Relaxed structures from a DFT study of the reaction O-H* + (O)2WCl3* → (O)3WCl2* + HCl (later ligand exchange; following O-H* + WCl5 → O-WCl4* + HCl and then O-H* + O-WCl4* → (O)2WCl3* + HCl; the grafted W is bonded to two O of the surface) on amorphous SiO2 with 4.1 OH per nm²

They can include metastable forms and reference structures, such as a clean host or a free molecule. Learned potentials proposed many of the starting structures, and made any amorphous part.

A slab (Cl2H9O60Si29W, net moment 1 μB), relaxed in r2SCAN+rVV10 with the first 34 atoms held:
101
Lattice="12.0481 0 0 -0.1842 12.0409 0 0 0 25" pbc="T T F"
H 6.495 8.504 6
H 1.397 2.37 6.221
H 5.891 4.253 6.189
H 11.44 11.547 6.236
O 0.269 11.59 6.618
O 0.771 2.226 6.933
O 8.161 3.645 7.092
H 10.634 4.226 7.212
Si 6.606 3.958 7.436
Si 6.571 8.685 7.449
Si 0.771 0.764 7.654
O 7.192 10.182 7.744
H 2.94 4.14 7.884
Si 9.444 3.98 8.027
O 5.941 2.668 8.148
O 7.549 7.546 8.092
O 5.076 8.57 8.086
O 2.237 0.405 8.21
O 6.488 5.182 8.481
O 9.145 0.083 8.704
O 11.695 0.874 8.784
O 9.067 5.368 8.81
O 3.884 10.753 8.875
O 9.703 2.679 8.951
Si 7.654 6.183 8.968
Si 7.948 10.878 9
Si 3.326 0.06 9.346
Si 10.2 1.178 9.301
Si 4.285 9.267 9.312
O 8.806 9.659 9.647
O 2.968 8.441 9.835
O 6.863 11.426 10.101
O 5.329 9.28 10.562
O 2.308 11.819 10.685
Si 3.012 4.299 9.33
O 3.021 5.894 9.457
O 4.473 1.162 9.658
Si 5.358 2.515 9.663
O 4.381 3.745 9.989
O 1.801 3.601 10.152
O 7.306 6.449 10.52
Si 2.853 7.02 10.572
O 6.531 2.617 10.793
O 10.329 1.095 10.905
Si 9.193 9.475 11.217
O 1.41 6.786 11.272
O 11.728 3.271 11.546
O 10.669 10.016 11.502
O 4.138 7.029 11.577
Si 1.298 3.319 11.671
O 8.997 7.963 11.735
Si 7.09 11.486 11.705
O 9.034 3.178 11.772
Si 10.45 2.364 11.917
Si 4.962 8.401 11.919
Si 7.601 2.44 11.994
Si 7.652 7.082 11.956
Si 2.004 0.289 12.139
O 7.931 0.86 12.086
O 8.163 10.355 12.104
O 1.959 1.924 12.211
O 0.315 11.82 12.359
O 6.403 7.967 12.518
O 1.69 4.582 12.64
Si 1.169 6.131 12.743
O 5.838 11.292 12.703
Si 11.41 10.612 12.811
O 3.97 9.254 12.858
O 7.948 5.936 13.053
O 11.702 6.16 13.325
O 2.749 11.617 13.262
O 10.707 1.842 13.411
O 0.224 9.363 13.357
O 7.091 2.801 13.498
O 1.939 7.197 13.713
O 10.33 11.262 13.86
Si 3.359 10.278 13.961
H 7.91 10.187 14.257
Si 1.144 8.479 14.365
Si 5.947 11.259 14.357
Si 10.301 0.717 14.496
Si 8.497 5.883 14.565
Si 7.352 1.852 14.803
O 9.688 6.954 14.772
O 6.207 0.742 14.879
O 8.772 1.096 14.906
Si 11.262 6.541 14.875
O 2.272 9.504 14.885
O 7.176 10.351 14.857
O 4.561 10.697 14.937
O 8.931 4.436 15.154
O 0.1 7.802 15.404
O 7.267 6.107 15.678
O 11.266 0.751 15.785
H 10.78 4.661 15.855
O 11.508 5.3 15.871
O 7.108 2.785 16.143
H 11.272 1.517 16.361
W 7.488 4.503 16.627
Cl 5.712 4.859 18.009
Cl 9.05 4.643 18.234

A slab (Cl2H9O60Si29W, net moment 1 μB), relaxed in r2SCAN+rVV10 with the first 34 atoms held:
101
Lattice="12.0481 0 0 -0.1842 12.0409 0 0 0 25" pbc="T T F"
H 6.495 8.504 6
H 1.397 2.37 6.221
H 5.891 4.253 6.189
H 11.44 11.547 6.236
O 0.269 11.59 6.618
O 0.771 2.226 6.933
O 8.161 3.645 7.092
H 10.634 4.226 7.212
Si 6.606 3.958 7.436
Si 6.571 8.685 7.449
Si 0.771 0.764 7.654
O 7.192 10.182 7.744
H 2.94 4.14 7.884
Si 9.444 3.98 8.027
O 5.941 2.668 8.148
O 7.549 7.546 8.092
O 5.076 8.57 8.086
O 2.237 0.405 8.21
O 6.488 5.182 8.481
O 9.145 0.083 8.704
O 11.695 0.874 8.784
O 9.067 5.368 8.81
O 3.884 10.753 8.875
O 9.703 2.679 8.951
Si 7.654 6.183 8.968
Si 7.948 10.878 9
Si 3.326 0.06 9.346
Si 10.2 1.178 9.301
Si 4.285 9.267 9.312
O 8.806 9.659 9.647
O 2.968 8.441 9.835
O 6.863 11.426 10.101
O 5.329 9.28 10.562
O 2.308 11.819 10.685
Si 3.012 4.299 9.33
O 3.022 5.895 9.456
O 4.473 1.162 9.658
Si 5.358 2.515 9.662
O 4.38 3.745 9.989
O 1.801 3.602 10.152
O 7.307 6.449 10.521
Si 2.854 7.02 10.572
O 6.532 2.618 10.792
O 10.329 1.095 10.905
Si 9.194 9.475 11.217
O 1.41 6.786 11.271
O 11.728 3.271 11.546
O 10.67 10.017 11.501
O 4.138 7.029 11.576
Si 1.298 3.319 11.671
O 8.997 7.964 11.736
Si 7.091 11.486 11.705
O 9.034 3.179 11.772
Si 10.45 2.364 11.918
Si 4.962 8.401 11.919
Si 7.601 2.441 11.993
Si 7.652 7.082 11.957
Si 2.004 0.29 12.139
O 7.93 0.861 12.086
O 8.164 10.356 12.104
O 1.959 1.925 12.21
O 0.315 11.821 12.358
O 6.403 7.967 12.518
O 1.69 4.582 12.64
Si 1.169 6.131 12.743
O 5.838 11.289 12.703
Si 11.41 10.613 12.811
O 3.968 9.254 12.857
O 7.948 5.936 13.056
O 11.701 6.161 13.324
O 2.749 11.617 13.261
O 10.706 1.842 13.411
O 0.225 9.364 13.355
O 7.091 2.802 13.497
O 1.939 7.197 13.712
O 10.331 11.262 13.86
Si 3.359 10.277 13.961
H 7.919 10.198 14.269
Si 1.144 8.48 14.363
Si 5.947 11.257 14.357
Si 10.299 0.717 14.496
Si 8.498 5.88 14.566
Si 7.349 1.851 14.801
O 9.689 6.952 14.774
O 6.204 0.741 14.875
O 8.769 1.094 14.904
Si 11.263 6.542 14.874
O 2.271 9.505 14.885
O 7.174 10.348 14.86
O 4.561 10.695 14.937
O 8.937 4.433 15.154
O 0.099 7.805 15.402
O 7.272 6.097 15.684
O 11.261 0.752 15.787
H 10.795 4.657 15.855
O 11.518 5.301 15.87
O 7.103 2.783 16.14
H 11.253 1.511 16.373
W 7.505 4.494 16.631
Cl 5.752 4.862 18.039
Cl 9.081 4.612 18.228

A slab (Cl2H9O60Si29W, net moment 1 μB), relaxed in r2SCAN+rVV10 with the first 34 atoms held:
101
Lattice="12.0481 0 0 -0.1842 12.0409 0 0 0 25" pbc="T T F"
H 6.495 8.504 6
H 1.397 2.37 6.221
H 5.891 4.253 6.189
H 11.44 11.547 6.236
O 0.269 11.59 6.618
O 0.771 2.226 6.933
O 8.161 3.645 7.092
H 10.634 4.226 7.212
Si 6.606 3.958 7.436
Si 6.571 8.685 7.449
Si 0.771 0.764 7.654
O 7.192 10.182 7.744
H 2.94 4.14 7.884
Si 9.444 3.98 8.027
O 5.941 2.668 8.148
O 7.549 7.546 8.092
O 5.076 8.57 8.086
O 2.237 0.405 8.21
O 6.488 5.182 8.481
O 9.145 0.083 8.704
O 11.695 0.874 8.784
O 9.067 5.368 8.81
O 3.884 10.753 8.875
O 9.703 2.679 8.951
Si 7.654 6.183 8.968
Si 7.948 10.878 9
Si 3.326 0.06 9.346
Si 10.2 1.178 9.301
Si 4.285 9.267 9.312
O 8.806 9.659 9.647
O 2.968 8.441 9.835
O 6.863 11.426 10.101
O 5.329 9.28 10.562
O 2.308 11.819 10.685
Si 3.017 4.292 9.338
O 2.99 5.885 9.509
O 4.475 1.168 9.668
Si 5.374 2.519 9.676
O 4.397 3.756 9.986
O 1.829 3.549 10.158
O 7.291 6.406 10.526
Si 2.836 7.033 10.606
O 6.533 2.649 10.834
O 10.388 1.082 10.894
Si 9.208 9.454 11.203
O 1.404 6.792 11.34
O 10.736 9.873 11.438
O 11.753 3.268 11.568
O 4.113 7.069 11.618
O 9.1 3.195 11.749
Si 1.319 3.283 11.676
O 8.992 7.938 11.676
Si 7.143 11.511 11.713
Si 10.488 2.338 11.912
Si 7.635 7.093 11.935
Si 4.964 8.43 11.929
O 8.037 0.883 11.955
Si 7.67 2.446 11.98
Si 2.001 0.251 12.143
O 8.208 10.368 12.091
O 1.933 1.879 12.238
O 0.342 11.698 12.318
O 6.422 8.039 12.461
O 1.725 4.54 12.645
Si 11.5 10.433 12.742
Si 1.185 6.072 12.79
O 5.941 11.475 12.813
O 4.051 9.31 12.92
O 7.885 6.083 13.159
O 0.32 9.201 13.322
O 2.731 11.6 13.284
O 10.737 1.759 13.396
O 11.711 6.049 13.389
O 7.307 2.73 13.545
O 1.987 7.081 13.79
O 10.425 11.052 13.785
Si 3.38 10.3 14.011
Si 10.447 0.509 14.394
Si 1.202 8.374 14.414
Si 5.963 11.443 14.471
O 9.667 7.304 14.63
O 8.858 0.68 14.71
Si 8.155 6.662 14.671
Si 7.696 1.809 14.837
Si 11.092 6.584 14.812
O 2.317 9.442 14.911
H 8.005 10.695 14.909
O 7.094 10.387 14.979
O 4.546 10.872 14.969
O 6.391 0.885 15.116
H 7.074 8.646 15.061
O 7.077 7.688 15.233
O 0.116 7.666 15.425
O 8.169 5.389 15.647
O 11.424 0.527 15.657
O 10.785 5.27 15.78
O 8.279 2.812 16.005
H 11.432 1.289 16.261
W 9.396 4.226 16.509
Cl 11.007 2.856 17.559
Cl 8.818 4.983 18.531

A slab (Cl2H9O60Si29W, net moment 1 μB), relaxed in r2SCAN+rVV10 with the first 34 atoms held:
101
Lattice="12.0481 0 0 -0.1842 12.0409 0 0 0 25" pbc="T T F"
H 6.495 8.504 6
H 1.397 2.37 6.221
H 5.891 4.253 6.189
H 11.44 11.547 6.236
O 0.269 11.59 6.618
O 0.771 2.226 6.933
O 8.161 3.645 7.092
H 10.634 4.226 7.212
Si 6.606 3.958 7.436
Si 6.571 8.685 7.449
Si 0.771 0.764 7.654
O 7.192 10.182 7.744
H 2.94 4.14 7.884
Si 9.444 3.98 8.027
O 5.941 2.668 8.148
O 7.549 7.546 8.092
O 5.076 8.57 8.086
O 2.237 0.405 8.21
O 6.488 5.182 8.481
O 9.145 0.083 8.704
O 11.695 0.874 8.784
O 9.067 5.368 8.81
O 3.884 10.753 8.875
O 9.703 2.679 8.951
Si 7.654 6.183 8.968
Si 7.948 10.878 9
Si 3.326 0.06 9.346
Si 10.2 1.178 9.301
Si 4.285 9.267 9.312
O 8.806 9.659 9.647
O 2.968 8.441 9.835
O 6.863 11.426 10.101
O 5.329 9.28 10.562
O 2.308 11.819 10.685
Si 3.012 4.299 9.33
O 3.022 5.895 9.456
O 4.473 1.162 9.658
Si 5.358 2.515 9.662
O 4.38 3.745 9.989
O 1.801 3.602 10.153
O 7.307 6.449 10.521
Si 2.854 7.02 10.572
O 6.532 2.618 10.792
O 10.329 1.096 10.905
Si 9.193 9.475 11.218
O 1.41 6.786 11.27
O 11.728 3.271 11.546
O 10.669 10.017 11.501
O 4.138 7.029 11.577
Si 1.298 3.319 11.671
O 8.997 7.964 11.736
Si 7.09 11.486 11.705
O 9.034 3.179 11.772
Si 10.45 2.364 11.917
Si 4.962 8.401 11.919
Si 7.602 2.44 11.992
Si 7.652 7.082 11.957
Si 2.004 0.29 12.138
O 7.931 0.861 12.086
O 8.163 10.355 12.104
O 1.959 1.925 12.21
O 0.314 11.821 12.358
O 6.403 7.966 12.518
O 1.689 4.582 12.64
Si 1.169 6.131 12.742
O 5.838 11.291 12.703
Si 11.409 10.614 12.811
O 3.969 9.254 12.858
O 7.948 5.935 13.055
O 11.701 6.162 13.323
O 2.749 11.618 13.261
O 10.706 1.843 13.411
O 0.225 9.365 13.356
O 7.09 2.802 13.496
O 1.938 7.198 13.711
O 10.33 11.264 13.86
Si 3.359 10.278 13.961
H 7.915 10.195 14.265
Si 1.144 8.48 14.363
Si 5.947 11.259 14.357
Si 10.298 0.718 14.496
Si 8.498 5.879 14.566
Si 7.349 1.852 14.801
O 9.688 6.951 14.775
O 6.204 0.742 14.877
O 8.769 1.097 14.905
Si 11.263 6.542 14.873
O 2.271 9.505 14.885
O 7.174 10.35 14.859
O 4.561 10.696 14.937
O 8.937 4.432 15.155
O 0.099 7.804 15.402
O 7.271 6.098 15.683
O 11.262 0.752 15.787
H 10.792 4.658 15.854
O 11.516 5.301 15.868
O 7.1 2.786 16.139
H 11.257 1.513 16.37
W 7.501 4.496 16.633
Cl 5.75 4.863 18.045
Cl 9.077 4.609 18.229
